Relaxed point defects in SrAlGeH (P3m1)

Each is one defect in a periodic cell, named by the atoms that it adds and removes. Nearby atoms may have rearranged, and its site needn't be the most stable one. Unless it was free, the lattice is the bulk crystal's, which may come from another functional.

One interstitial Ge atom (Al12Ge13H12Sr12, charge -2), loosely relaxed in r2SCAN:
49
Lattice="8.4813 0 -4.9877 -4.2407 7.345 -4.9877 4.2407 7.345 4.9877" pbc="T T T"
Al 4.09 9.706 -7.423
Ge 4.204 4.99 -7.26
Ge 6.328 8.593 -7.211
Ge 2.12 8.582 -6.286
Sr 6.393 3.836 -5.267
Sr 6.381 11.035 -4.958
Sr 2.148 3.709 -4.925
Sr -0.027 7.301 -4.833
Sr 4.372 7.341 -4.831
Sr 2.122 11.109 -4.797
H 4.188 2.614 -4.723
H 6.304 13.294 -4.607
H -2.1 6.108 -4.454
H 8.442 9.841 -4.452
H 2.239 6.142 -4.368
H 6.433 6.153 -4.438
H 0.002 9.776 -4.365
H 4.261 9.853 -4.358
Ge 6.577 1.339 -3.811
Al 4.528 2.413 -2.832
Al 6.41 13.702 -2.819
Al 2.199 6.146 -2.672
Al 6.397 6.096 -2.701
Al -2.143 6.162 -2.727
Al -0.002 9.8 -2.666
Al 8.46 9.841 -2.687
Al 4.276 9.86 -2.653
Al 0.091 2.469 -2.496
Ge 10.595 8.556 -2.48
Ge 2.338 1.258 -2.357
Ge 8.495 4.836 -2.288
Ge 0.045 5 -2.287
Ge 0.087 12.256 -2.258
Ge 4.312 4.863 -2.18
Ge 6.357 8.583 -2.215
Ge 4.336 12.33 -2.175
Ge 2.153 8.61 -2.137
H 0.091 2.428 -0.704
Sr 8.495 7.346 -0.196
Sr 2.117 3.623 -0.062
Sr 0.087 7.378 0.014
Sr 4.299 7.415 0.06
Sr 2.215 11.011 0.065
H 2.172 6.037 0.511
H 6.417 6.144 0.502
H 4.321 9.822 0.644
Al 6.465 6.165 2.244
Al 2.147 6.066 2.26
Sr 4.418 7.313 4.728

One interstitial Ge atom (Al12Ge13H12Sr12, charge +1, atomic moments summing to 0.4 μB), loosely relaxed in r2SCAN:
49
Lattice="8.4813 0 -4.9877 -4.2407 7.345 -4.9877 4.2407 7.345 4.9877" pbc="T T T"
Ge 4.241 4.893 -7.225
Ge 2.103 8.532 -7.224
Ge 6.257 8.61 -7.071
Sr 0.459 6.751 -5.198
Sr 6.32 3.694 -5.003
Sr 4.278 7.305 -5.001
Sr 8.464 7.367 -4.959
Sr 2.127 10.996 -4.977
Sr 6.327 11.041 -4.984
H -2.169 6.127 -4.511
Ge -1.438 8.647 -4.496
H 4.237 9.689 -4.504
H 8.465 9.787 -4.49
H 6.367 13.467 -4.54
H 4.237 2.448 -4.405
H 8.417 2.502 -4.423
H 2.397 5.923 -4.366
H 6.353 6.096 -4.436
H -0.476 10.067 -4.36
Al -2.134 6.148 -2.787
Al 4.231 9.724 -2.768
Al 6.395 13.429 -2.827
Al 4.243 2.447 -2.67
Al 8.397 2.5 -2.696
Al 2.196 6.088 -2.671
Al 6.343 6.115 -2.697
Al 8.452 9.809 -2.749
Al -0.027 9.81 -2.592
Ge 4.245 12.15 -2.419
Ge 2.083 1.259 -2.299
Ge -0.023 4.949 -2.332
Ge 2.086 8.551 -2.295
Ge 8.463 4.937 -2.205
Ge 6.355 8.559 -2.235
Ge 10.559 8.624 -2.203
Ge -0.029 12.27 -2.192
Ge 4.278 4.872 -2.091
Sr 1.862 4.034 -0.062
Sr 12.653 7.41 -0.062
Sr 4.246 7.371 0.001
Sr 8.472 7.36 0.001
Sr 6.403 10.931 -0.023
Sr 2.118 11.015 -0.039
H 4.23 9.79 0.525
H 6.324 6.141 0.555
H 2.095 6.268 0.597
Al 6.349 6.098 2.279
Al 2.1 6.182 2.329
Al 4.18 9.834 2.254

One interstitial Ge atom (Al12Ge13H12Sr12, charge -1, atomic moments summing to 0.5 μB), loosely relaxed in r2SCAN:
49
Lattice="8.4813 0 -4.9877 -4.2407 7.345 -4.9877 4.2407 7.345 4.9877" pbc="T T T"
Al 4.106 9.714 -7.436
Ge 6.336 8.597 -7.263
Ge 4.207 4.969 -7.205
Ge 2.127 8.575 -6.3
Sr 6.465 3.825 -5.237
Sr 6.399 11.022 -4.979
Sr 2.133 3.719 -4.928
Sr -0.054 7.298 -4.813
Sr 4.405 7.353 -4.841
Sr 2.163 11.123 -4.806
H 4.21 2.605 -4.627
H 6.345 13.313 -4.577
H 8.46 9.845 -4.463
H -2.131 6.09 -4.449
H 6.443 6.148 -4.436
H 2.237 6.167 -4.394
H 0.035 9.782 -4.398
H 4.283 9.852 -4.365
Ge 6.521 1.301 -3.762
Al 4.414 2.435 -2.855
Al 6.379 13.602 -2.818
Al 6.402 6.101 -2.701
Al -2.153 6.152 -2.723
Al 2.203 6.16 -2.684
Al 0.014 9.814 -2.687
Al 8.471 9.836 -2.708
Al 4.286 9.852 -2.657
Al 0.077 2.479 -2.501
Ge 10.594 8.553 -2.457
Ge 2.302 1.247 -2.331
Ge 8.503 4.841 -2.3
Ge 0.046 5.003 -2.319
Ge 4.312 4.874 -2.168
Ge 6.372 8.586 -2.217
Ge 0.078 12.262 -2.243
Ge 4.31 12.317 -2.175
Ge 2.156 8.615 -2.144
H 0.08 2.459 -0.684
Sr 8.476 7.323 -0.204
Sr 2.128 3.63 -0.065
Sr 0.088 7.385 0.002
Sr 4.292 7.422 0.053
Sr 2.213 11.006 0.057
H 2.17 6.046 0.493
H 6.407 6.141 0.51
H 4.317 9.823 0.647
Al 2.152 6.073 2.236
Al 6.451 6.164 2.246
Sr 4.424 7.352 4.741

One interstitial Sr atom (Al12Ge12H12Sr13, charge +2), relaxed in r2SCAN:
49
Lattice="8.4813 0 -4.9877 -4.2407 7.345 -4.9877 4.2407 7.345 4.9877" pbc="T T T"
Ge 4.23 4.918 -7.268
Ge 2.146 8.536 -7.274
Ge 6.344 8.572 -6.969
Sr 6.405 3.7 -5.005
Sr 0.478 7.109 -4.987
Sr 2.13 10.984 -4.994
Sr 4.307 7.342 -4.918
Sr 8.471 7.408 -4.938
Sr -2.122 8.559 -4.92
Sr 6.335 10.983 -4.943
H 8.651 2.333 -4.473
H 4.344 2.509 -4.468
H -2.125 6.31 -4.466
H -0.178 9.665 -4.467
H 2.331 5.981 -4.394
H 6.375 6.106 -4.436
H 4.239 9.788 -4.435
H 8.488 9.803 -4.438
H 6.142 13.339 -4.399
Al 8.497 2.44 -2.671
Al 4.28 2.471 -2.733
Al 2.21 6.098 -2.669
Al 6.38 6.121 -2.703
Al -2.13 6.154 -2.666
Al -0.035 9.781 -2.664
Al 4.226 9.787 -2.702
Al 8.465 9.814 -2.706
Al 6.285 13.397 -2.673
Ge 0.015 4.947 -2.271
Ge 8.5 4.897 -2.279
Ge 2.096 8.565 -2.297
Ge 6.354 8.571 -2.261
Ge -0.056 12.24 -2.272
Ge 10.574 8.638 -2.151
Ge 4.305 4.895 -2.142
Ge 4.192 12.204 -2.146
Sr 2.132 4.199 -0.002
Sr 12.258 7.096 0.005
Sr 4.302 7.414 -0.04
Sr 8.407 7.374 -0.026
Sr 6.392 10.953 -0.042
Sr 2.096 11.06 -0.003
H 6.361 6.003 0.521
H 4.143 9.841 0.517
H 2.136 6.368 0.578
Ge 6.358 8.573 2.182
Al 6.341 6.077 2.255
Al 2.091 6.223 2.31
Al 4.202 9.827 2.259

One interstitial Sr atom (Al12Ge12H12Sr13, charge +1, atomic moments summing to 0.3 μB), relaxed in r2SCAN:
49
Lattice="8.4813 0 -4.9877 -4.2407 7.345 -4.9877 4.2407 7.345 4.9877" pbc="T T T"
Ge 4.227 4.916 -7.259
Ge 2.153 8.54 -7.27
Ge 6.344 8.569 -6.935
Sr 6.41 3.701 -5.001
Sr 0.453 7.092 -5.022
Sr 8.464 7.407 -4.956
Sr 2.123 10.985 -4.986
Sr 8.071 14.417 -4.999
Sr 4.311 7.329 -4.927
Sr -2.114 8.56 -4.926
Sr 6.339 10.976 -4.936
H 8.667 2.355 -4.47
H 4.357 2.509 -4.475
H -0.177 9.676 -4.469
H 2.316 5.991 -4.398
H 6.379 6.098 -4.414
H -2.131 6.311 -4.434
H 4.233 9.771 -4.439
H 8.499 9.805 -4.426
H 6.163 13.344 -4.422
Al 8.526 2.434 -2.687
Al 4.27 2.465 -2.726
Al 2.199 6.101 -2.668
Al 6.384 6.113 -2.687
Al -0.083 9.784 -2.681
Al 4.219 9.773 -2.708
Al 8.476 9.81 -2.697
Al 6.289 13.397 -2.692
Al -2.137 6.176 -2.636
Ge 0.012 4.946 -2.263
Ge 8.504 4.893 -2.254
Ge 2.078 8.574 -2.279
Ge 6.359 8.568 -2.27
Ge -0.063 12.237 -2.274
Ge 4.301 4.892 -2.155
Ge 4.193 12.198 -2.182
Ge 10.584 8.639 -2.124
Sr 4.306 7.41 -0.054
Sr 6.399 10.953 -0.056
Sr 2.149 4.187 0.014
Sr 8.406 7.367 -0.026
Sr 2.092 11.076 -0.013
H 6.348 5.994 0.531
H 4.126 9.849 0.506
H 2.133 6.371 0.577
Ge 6.351 8.592 2.138
Al 4.203 9.836 2.249
Al 6.329 6.109 2.293
Al 2.088 6.223 2.314

One interstitial Al atom (Al13Ge12H12Sr12, charge +3), loosely relaxed in r2SCAN:
49
Lattice="8.4813 0 -4.9877 -4.2407 7.345 -4.9877 4.2407 7.345 4.9877" pbc="T T T"
Ge 6.506 8.655 -7.257
Ge 4.253 4.894 -7.211
Ge 2.152 8.567 -7.197
Sr 0.005 7.199 -5.125
Sr 4.259 7.321 -4.977
Sr 8.468 14.683 -4.978
Sr 6.36 3.63 -4.938
Sr 2.144 3.667 -4.935
Sr 8.506 7.054 -4.752
Sr 6.112 11.116 -4.753
H 4.233 2.419 -4.422
H 8.542 2.387 -4.407
H 6.343 6.067 -4.412
H -2.125 6.187 -4.363
H 2.115 6.176 -4.403
H 8.457 9.788 -4.442
H 6.356 13.471 -4.419
H 4.13 9.703 -4.349
Al -0.005 9.772 -3.468
Al 4.225 2.425 -2.68
Al 8.503 2.465 -2.693
Al 2.057 6.115 -2.686
Al 6.287 6.103 -2.673
Al 6.384 13.488 -2.675
Al -2.091 6.14 -2.626
Al 4.157 9.785 -2.619
Al 8.46 9.771 -2.524
Ge 0.002 12.037 -2.251
Ge 2.101 1.153 -2.213
Ge -0.028 4.854 -2.206
Ge 4.185 4.9 -2.21
Ge 8.46 4.898 -2.204
Ge 10.584 8.517 -2.236
Ge 1.937 8.622 -2.237
Ge 6.311 8.561 -2.222
Ge 4.253 12.224 -2.219
Al -0.023 9.761 -1.115
Sr 2.011 3.704 -0.152
Sr 6.456 3.724 -0.153
H 4.269 2.408 -0.109
Sr 4.266 7.337 0.017
Sr 8.461 7.345 0.051
Sr 2.333 11.148 0.23
H 2.207 6.025 0.625
H 6.301 6.046 0.587
H 4.251 9.756 0.575
Al 6.36 6.047 2.303
Al 4.247 9.718 2.315
Al 2.128 6.034 2.361

H in place of one Ge atom (Al12Ge11H13Sr12, charge +3), relaxed in r2SCAN:
48
Lattice="8.4813 0 -4.9877 -4.2407 7.345 -4.9877 4.2407 7.345 4.9877" pbc="T T T"
Al 4.342 9.759 -7.558
Ge 4.22 4.865 -7.376
Ge 2.167 8.584 -7.257
H 5.54 9.094 -6.556
Sr 6.347 3.669 -5.025
Sr 0.055 7.329 -5.043
Sr 4.216 7.376 -5.024
Sr 6.351 11.053 -4.988
H 6.378 6.154 -4.579
H 4.268 2.407 -4.506
H 2.151 6.077 -4.525
H 8.443 9.728 -4.522
H 4.206 9.789 -4.472
H 6.336 13.444 -4.487
H 9.181 2.048 -4.083
H -0.911 9.299 -3.84
H -2.093 7.322 -3.511
Al 4.264 2.427 -2.772
Al 2.149 6.074 -2.805
Al 6.36 6.133 -2.809
Al 8.479 9.743 -2.765
Al 0.184 9.906 -2.779
Al 6.343 13.498 -2.758
Al -2.116 5.896 -2.691
Al 4.249 9.804 -2.747
Ge 8.499 4.892 -2.379
Ge 2.104 8.523 -2.358
Ge 0.019 4.852 -2.348
Ge 4.278 4.875 -2.295
Ge 6.345 8.559 -2.288
Ge 10.615 8.558 -2.255
Ge 0.012 12.248 -2.304
Ge 2.156 1.199 -2.214
Ge 4.252 12.234 -2.225
Sr 2.144 3.726 -0.126
Sr 6.488 3.769 -0.146
Sr 4.307 7.314 -0.084
Sr 8.493 7.356 -0.075
Sr 2.151 10.845 -0.102
Sr 6.392 10.98 -0.085
Sr 0.067 7.296 -0.024
H 2.16 6.14 0.464
H 6.369 6.111 0.518
H 4.294 9.748 0.501
Al 2.136 6.122 2.204
Al 6.408 6.12 2.246
Al 4.265 9.721 2.228
Sr 4.211 7.3 4.919

H in place of one Ge atom (Al12Ge11H13Sr12, charge +2, atomic moments summing to 0.3 μB), relaxed in r2SCAN:
48
Lattice="8.4813 0 -4.9877 -4.2407 7.345 -4.9877 4.2407 7.345 4.9877" pbc="T T T"
Ge 4.27 4.896 -7.338
Ge 2.147 8.572 -7.26
H 5.467 9.152 -6.595
Sr 6.348 3.674 -5.036
Sr 0.074 7.315 -5.044
Sr 4.262 7.374 -5.049
Sr 6.346 11.032 -4.999
H 4.27 2.421 -4.507
H 2.183 6.084 -4.513
H 6.393 6.118 -4.525
H 8.457 9.732 -4.527
H 4.2 9.787 -4.46
H 6.34 13.425 -4.484
H 9.098 2.09 -4.122
H -2.103 7.102 -3.91
H -0.873 9.288 -3.897
Al 4.265 2.426 -2.773
Al 2.155 6.073 -2.785
Al 6.36 6.129 -2.78
Al 8.491 9.775 -2.773
Al 0.138 9.83 -2.711
Al 4.248 9.794 -2.733
Al 6.377 13.475 -2.747
Al 8.523 2.448 -2.588
Al -2.07 6.108 -2.578
Ge 2.153 1.198 -2.255
Ge 0.025 4.858 -2.327
Ge 4.279 4.866 -2.271
Ge 8.494 4.914 -2.314
Ge 2.116 8.524 -2.331
Ge 6.357 8.571 -2.285
Ge 10.62 8.568 -2.262
Ge 0.011 12.212 -2.299
Ge 4.255 12.23 -2.235
Sr 2.149 3.72 -0.121
Sr 6.448 3.738 -0.1
Sr 4.298 7.326 -0.076
Sr 8.505 7.363 -0.054
Sr 6.406 10.988 -0.075
Sr 0.06 7.282 -0.015
Sr 2.147 10.924 -0.028
H 2.156 6.123 0.487
H 6.367 6.099 0.511
H 4.278 9.752 0.475
Al 2.142 6.117 2.224
Al 6.4 6.112 2.241
Al 4.269 9.738 2.21
Sr 4.212 7.28 4.917

H in place of one Sr atom (Al12Ge12H13Sr11, charge -1), loosely relaxed in r2SCAN:
48
Lattice="8.4813 0 -4.9877 -4.2407 7.345 -4.9877 4.2407 7.345 4.9877" pbc="T T T"
Ge 4.204 4.85 -7.107
Ge 2.074 8.541 -7.129
Ge 6.333 8.553 -7.14
Sr 6.367 3.623 -4.978
Sr 2.098 3.697 -4.98
Sr -0.025 7.279 -4.969
Sr 4.229 7.326 -4.96
Sr 8.45 7.346 -4.975
Sr 2.101 10.975 -4.982
Sr 6.35 11.032 -4.997
H 8.47 2.443 -4.48
H -2.145 6.079 -4.482
H -0.07 9.69 -4.496
H 4.163 2.363 -4.381
H 2.091 6.094 -4.416
H 6.334 6.086 -4.412
H 4.231 9.758 -4.418
H 8.399 9.801 -4.444
H 6.346 13.402 -4.449
Al 8.447 2.331 -2.798
Al -2.261 6.149 -2.799
Al 6.41 13.472 -2.772
Al 4.24 2.434 -2.669
Al 2.062 6.1 -2.684
Al 6.344 6.094 -2.684
Al -0.062 9.76 -2.744
Al 4.206 9.777 -2.69
Al 8.438 9.78 -2.709
Ge 2.041 1.196 -2.297
Ge -0.055 12.194 -2.284
Ge 8.447 4.839 -2.198
Ge -0.08 4.9 -2.21
Ge 4.196 4.885 -2.191
Ge 6.324 8.545 -2.151
Ge 2.07 8.559 -2.21
Ge 10.534 8.551 -2.225
Ge 4.226 12.233 -2.201
H 1.919 1.166 -0.72
Sr 2.066 3.682 0.045
Sr 4.173 7.309 0.031
Sr 8.574 7.285 0.007
Sr 2.043 11.042 -0.007
H 2.051 6.094 0.556
H 6.366 6.149 0.562
H 4.229 9.765 0.556
Al 6.303 6.034 2.285
Al 2.084 6.112 2.313
Al 4.112 9.8 2.277

H in place of one Al atom (Al11Ge12H13Sr12, charge -2), loosely relaxed in r2SCAN:
48
Lattice="8.4813 0 -4.9877 -4.2407 7.345 -4.9877 4.2407 7.345 4.9877" pbc="T T T"
Ge 6.291 8.64 -7.298
Ge 4.29 4.91 -7.159
Ge 2.068 8.519 -7.19
Sr 6.345 11.005 -5.088
Sr 4.334 7.38 -4.983
Sr 2.169 11.029 -4.988
Sr 2.116 3.685 -4.907
Sr 6.519 3.685 -4.909
Sr 0.015 7.362 -4.937
H 4.302 2.468 -4.467
H 6.387 13.442 -4.459
H -2.098 6.136 -4.438
H 6.394 6.147 -4.427
H 2.193 6.169 -4.446
H 0.056 9.786 -4.435
H 4.255 9.795 -4.409
H 8.47 9.812 -4.439
H 7.458 1.826 -3.069
Al 4.241 2.473 -2.74
Al 6.431 6.144 -2.671
Al -2.069 6.202 -2.684
Al 2.168 6.166 -2.692
Al 0.002 9.771 -2.679
Al 4.262 9.809 -2.681
Al 8.471 9.818 -2.697
Al 6.381 13.415 -2.73
Al 0.022 2.469 -2.427
Ge 8.476 4.808 -2.292
Ge 0.046 4.963 -2.274
Ge 2.186 1.205 -2.241
Ge 4.262 4.923 -2.178
Ge 2.157 8.608 -2.17
Ge 6.358 8.599 -2.178
Ge 10.573 8.577 -2.224
Ge 4.255 12.248 -2.178
Ge 0.007 12.264 -2.187
H 0.023 2.458 -0.444
Sr 8.496 7.35 -0.002
Sr 0.041 7.368 0.005
Sr 0.065 0.121 0.076
Sr 2.063 3.636 0.117
Sr 4.257 7.399 0.107
Sr 2.182 11.033 0.115
H 2.137 6.116 0.553
H 6.386 6.089 0.556
H 4.266 9.795 0.708
Al 2.06 6.132 2.303
Al 6.374 6.112 2.297

H in place of one Al atom (Al11Ge12H13Sr12, charge -1, atomic moments summing to 0.4 μB), loosely relaxed in r2SCAN:
48
Lattice="8.4813 0 -4.9877 -4.2407 7.345 -4.9877 4.2407 7.345 4.9877" pbc="T T T"
Ge 4.275 4.9 -7.16
Ge 2.076 8.531 -7.18
Ge 6.331 8.657 -7.226
Sr 4.317 7.378 -4.979
Sr 2.167 11.018 -4.962
Sr 6.372 11.013 -5.033
Sr 2.12 3.686 -4.904
Sr 6.486 3.677 -4.946
Sr 0.019 7.357 -4.946
H 4.306 2.455 -4.462
H 6.396 6.131 -4.446
H -2.116 6.156 -4.446
H 2.185 6.168 -4.444
H 0.05 9.792 -4.441
H 4.262 9.789 -4.399
H 8.472 9.807 -4.436
H 6.385 13.456 -4.442
H 7.408 1.818 -3.148
Al 4.238 2.466 -2.736
Al 6.395 6.113 -2.706
Al -2.112 6.2 -2.71
Al 2.159 6.169 -2.697
Al 0.014 9.804 -2.693
Al 4.266 9.796 -2.676
Al 8.475 9.805 -2.697
Al 6.378 13.422 -2.717
Al 0.015 2.475 -2.43
Ge 0.029 4.982 -2.257
Ge 2.18 1.206 -2.238
Ge 4.253 4.91 -2.184
Ge 8.516 4.87 -2.213
Ge 2.145 8.601 -2.169
Ge 6.37 8.577 -2.168
Ge 10.56 8.55 -2.223
Ge 4.258 12.238 -2.166
Ge 0.021 12.265 -2.181
H 0.016 2.471 -0.453
Sr 0.045 0.121 0.047
Sr 0.052 7.37 0.02
Sr 8.498 7.358 0.037
Sr 2.096 3.646 0.055
Sr 4.278 7.405 0.098
Sr 2.18 11.035 0.102
H 2.155 6.107 0.527
H 6.396 6.085 0.56
H 4.25 9.803 0.723
Al 2.126 6.121 2.263
Al 6.382 6.111 2.299

Ge in place of one H atom (Al12Ge13H11Sr12, charge -3), loosely relaxed in r2SCAN:
48
Lattice="8.4813 0 -4.9877 -4.2407 7.345 -4.9877 4.2407 7.345 4.9877" pbc="T T T"
Ge 2.19 8.553 -7.099
Ge 6.351 8.597 -7.105
Ge 8.117 2.849 -5.155
Sr 6.414 11.047 -5.053
Sr 5.724 4.111 -5.02
Sr 0.072 7.355 -5.014
Sr 4.262 7.43 -4.995
Sr 2.168 10.993 -4.949
H 8.418 9.729 -4.498
H 4.198 2.475 -4.41
H -2.042 6.133 -4.444
H 2.154 6.079 -4.412
H 6.374 6.267 -4.353
H 4.306 9.793 -4.39
H 6.279 13.526 -4.445
H 0.091 9.694 -4.333
Al 8.485 2.529 -2.782
Al 4.315 2.397 -2.673
Al 2.106 6.097 -2.682
Al -2.103 6.155 -2.7
Al 4.278 9.773 -2.668
Al 8.449 9.754 -2.734
Al 6.319 13.498 -2.717
Al 6.398 6.165 -2.619
Al 0.024 9.736 -2.582
Ge 8.43 12.262 -2.496
Ge 10.557 8.501 -2.424
Ge 2.24 1.141 -2.283
Ge -0.003 12.223 -2.301
Ge -0.007 4.832 -2.198
Ge 4.278 4.905 -2.206
Ge 2.178 8.535 -2.18
Ge 6.355 8.58 -2.073
Ge 4.25 12.206 -2.124
Ge 8.457 4.931 -1.964
Sr 2.428 3.61 -0.054
Sr 0.036 7.288 -0.075
Sr 0.061 14.594 -0.091
Sr 8.5 7.416 0.025
Sr 2.155 10.965 0.031
Sr 4.24 7.336 0.068
Sr 6.286 10.996 0.053
H 2.045 5.94 0.519
H 6.416 6.054 0.566
H 4.289 9.729 0.589
Al 2.04 6.057 2.251
Al 6.405 6.065 2.29
Al 4.275 9.673 2.408

Ge in place of one H atom (Al12Ge13H11Sr12, charge -1), loosely relaxed in r2SCAN:
48
Lattice="8.4813 0 -4.9877 -4.2407 7.345 -4.9877 4.2407 7.345 4.9877" pbc="T T T"
Ge 4.205 4.886 -7.172
Ge 2.17 8.571 -7.219
Ge 6.42 8.535 -6.929
Sr 6.437 3.657 -5.046
Sr 4.283 7.346 -4.987
Sr -0.099 7.383 -5.016
Sr 2.184 10.993 -4.994
Sr 6.308 10.975 -4.974
Sr 2.066 3.706 -4.935
Sr 8.227 14.261 -4.941
H 6.448 6.123 -4.484
H 2.102 6.183 -4.532
H 8.403 9.799 -4.459
H 4.149 2.358 -4.395
H -2.221 6.183 -4.432
H -0.006 9.774 -4.422
H 4.227 9.769 -4.395
H 6.181 13.336 -4.319
Al 8.66 2.326 -2.831
Al 6.409 6.119 -2.763
Al 2.079 6.182 -2.798
Al 4.273 2.452 -2.691
Al -2.152 6.174 -2.698
Al -0.031 9.747 -2.686
Al 4.216 9.768 -2.663
Al 8.387 9.783 -2.731
Al 6.267 13.439 -2.567
Ge -0.019 4.983 -2.357
Ge 4.278 4.954 -2.387
Ge 2.065 1.239 -2.178
Ge 8.481 4.811 -2.248
Ge 6.319 8.547 -2.167
Ge 2.104 8.586 -2.185
Ge 10.473 8.601 -2.227
Ge -0.046 12.198 -2.238
Ge 4.168 12.2 -2.146
Ge 0.657 2.229 -0.261
Sr 2.594 4.177 -0.01
Sr 0.048 7.35 0.009
Sr 8.494 7.34 0.009
Sr 4.266 7.458 0.049
Sr 2.113 11.002 0.06
H 6.355 6.168 0.608
H 2.161 6.31 0.636
H 4.182 9.796 0.569
Al 6.315 6.089 2.339
Al 2.05 6.176 2.349
Al 4.123 9.845 2.381

Ge in place of one H atom (Al12Ge13H11Sr12, charge -2, atomic moments summing to 0.3 μB), loosely relaxed in r2SCAN:
48
Lattice="8.4813 0 -4.9877 -4.2407 7.345 -4.9877 4.2407 7.345 4.9877" pbc="T T T"
Ge 4.215 4.895 -7.196
Ge 2.155 8.57 -7.234
Ge 6.405 8.529 -6.894
Sr 6.423 3.633 -5.038
Sr 4.283 7.34 -4.989
Sr -0.123 7.42 -5.035
Sr 2.157 10.978 -5.021
Sr 6.313 10.984 -4.984
Sr 8.242 14.253 -4.961
Sr 2.087 3.707 -4.946
H 6.471 6.124 -4.487
H 2.083 6.194 -4.538
H 4.172 2.391 -4.39
H -2.204 6.186 -4.423
H -0.045 9.764 -4.395
H 4.231 9.778 -4.396
H 8.395 9.807 -4.442
H 6.184 13.338 -4.317
Al 8.643 2.322 -2.822
Al 6.413 6.117 -2.764
Al 2.078 6.196 -2.808
Al 4.25 2.442 -2.654
Al -2.139 6.171 -2.686
Al -0.057 9.747 -2.664
Al 4.217 9.772 -2.666
Al 8.395 9.781 -2.709
Al 6.27 13.438 -2.573
Ge 4.275 4.972 -2.435
Ge -0.003 4.978 -2.303
Ge 10.478 8.592 -2.25
Ge -0.039 12.196 -2.27
Ge 2.056 1.22 -2.233
Ge 8.481 4.814 -2.205
Ge 6.316 8.545 -2.152
Ge 2.101 8.601 -2.19
Ge 4.18 12.195 -2.107
Ge 0.67 2.218 -0.236
Sr 2.605 4.173 -0.062
Sr 0.059 7.363 0.002
Sr 8.495 7.362 0.013
Sr 2.108 11.01 0.05
Sr 4.273 7.467 0.066
H 6.375 6.132 0.586
H 2.151 6.288 0.637
H 4.182 9.814 0.576
Al 6.326 6.075 2.323
Al 2.047 6.16 2.354
Al 4.128 9.837 2.395

Ge in place of one Sr atom (Al12Ge13H12Sr11, charge +2), relaxed in r2SCAN:
48
Lattice="8.4813 0 -4.9877 -4.2407 7.345 -4.9877 4.2407 7.345 4.9877" pbc="T T T"
Ge 4.255 4.893 -7.155
Ge 2.094 8.55 -7.159
Ge 6.363 8.6 -7.131
Sr 2.127 3.747 -5.014
Sr 6.379 3.686 -4.953
Sr 8.444 7.332 -5.013
Sr 2.181 10.98 -4.995
Sr 0.036 7.346 -4.942
Sr 4.247 7.351 -4.949
Sr 6.347 11.017 -4.944
H 8.453 2.437 -4.493
H 6.356 13.395 -4.48
H -2.04 6.127 -4.446
H 2.107 6.14 -4.406
H 6.339 6.102 -4.429
H 4.274 9.777 -4.419
H 4.065 2.321 -4.305
H 8.657 9.701 -4.336
H -0.025 9.971 -4.307
Al 8.474 2.343 -2.796
Al -2.184 6.186 -2.764
Al 6.432 13.493 -2.79
Al 2.108 6.121 -2.675
Al 6.373 6.117 -2.697
Al 4.247 9.806 -2.688
Al 4.286 2.476 -2.612
Al -0.002 9.759 -2.592
Al 8.439 9.824 -2.629
Ge 10.668 8.535 -2.275
Ge 0.002 12.337 -2.271
Ge 2.043 1.173 -2.213
Ge 8.458 4.826 -2.214
Ge -0.038 4.948 -2.188
Ge 4.228 4.908 -2.178
Ge 2.131 8.58 -2.186
Ge 6.367 8.56 -2.178
Ge 4.302 12.252 -2.191
Sr 2.058 3.642 0.012
Sr 4.263 7.343 -0.006
Sr 8.545 7.298 0.001
Sr 2.154 11.095 -0.008
H 2.114 6.125 0.521
H 6.357 6.126 0.529
H 4.249 9.757 0.561
Al 2.039 6.075 2.224
Al 6.456 6.071 2.236
Al 4.242 9.899 2.253
Ge 4.219 7.377 3.875

Ge in place of one Sr atom (Al12Ge13H12Sr11, charge -2), loosely relaxed in r2SCAN:
48
Lattice="8.4813 0 -4.9877 -4.2407 7.345 -4.9877 4.2407 7.345 4.9877" pbc="T T T"
Ge 2.132 8.537 -7.153
Ge 6.419 8.582 -7.135
Ge 4.259 4.795 -7.048
Sr 6.404 3.589 -5.015
Sr -0.042 7.312 -4.976
Sr 4.29 7.316 -4.959
Sr 2.147 11.042 -4.963
Sr 6.425 11.028 -4.996
H -2.169 6.102 -4.553
H 2.136 6.069 -4.453
H 0.028 9.728 -4.477
H 8.461 9.835 -4.494
Ge 7.599 0.366 -4.442
H 4.3 2.401 -4.411
H 8.484 2.433 -4.403
H 6.388 6.056 -4.42
H 4.28 9.78 -4.445
H 6.467 13.493 -4.344
Al -2.391 6.242 -2.905
Al 4.214 2.42 -2.69
Al 8.56 2.386 -2.688
Al 2.078 6.075 -2.714
Al 6.382 6.084 -2.701
Al 0.018 9.789 -2.706
Al 4.262 9.784 -2.709
Al 8.504 9.762 -2.729
Al 6.432 13.382 -2.573
Ge 10.599 8.556 -2.391
Ge -0.099 4.931 -2.262
Ge 2.149 8.548 -2.255
Ge -0.008 12.235 -2.293
Ge 2.089 1.23 -2.207
Ge 4.236 4.876 -2.194
Ge 8.496 4.863 -2.161
Ge 6.379 8.544 -2.213
Ge 4.233 12.24 -2.222
Sr 2.092 11.044 -0.055
Sr 2.13 3.631 -0.012
Sr 0.014 7.38 -0.028
Sr 4.245 7.359 0.013
Sr 8.564 7.353 0.008
Sr 6.39 10.976 0.009
H 2.079 6.058 0.512
H 4.235 9.797 0.506
H 6.402 6.122 0.55
Al 2.121 6.093 2.249
Al 6.326 6.149 2.299
Al 4.224 9.812 2.252
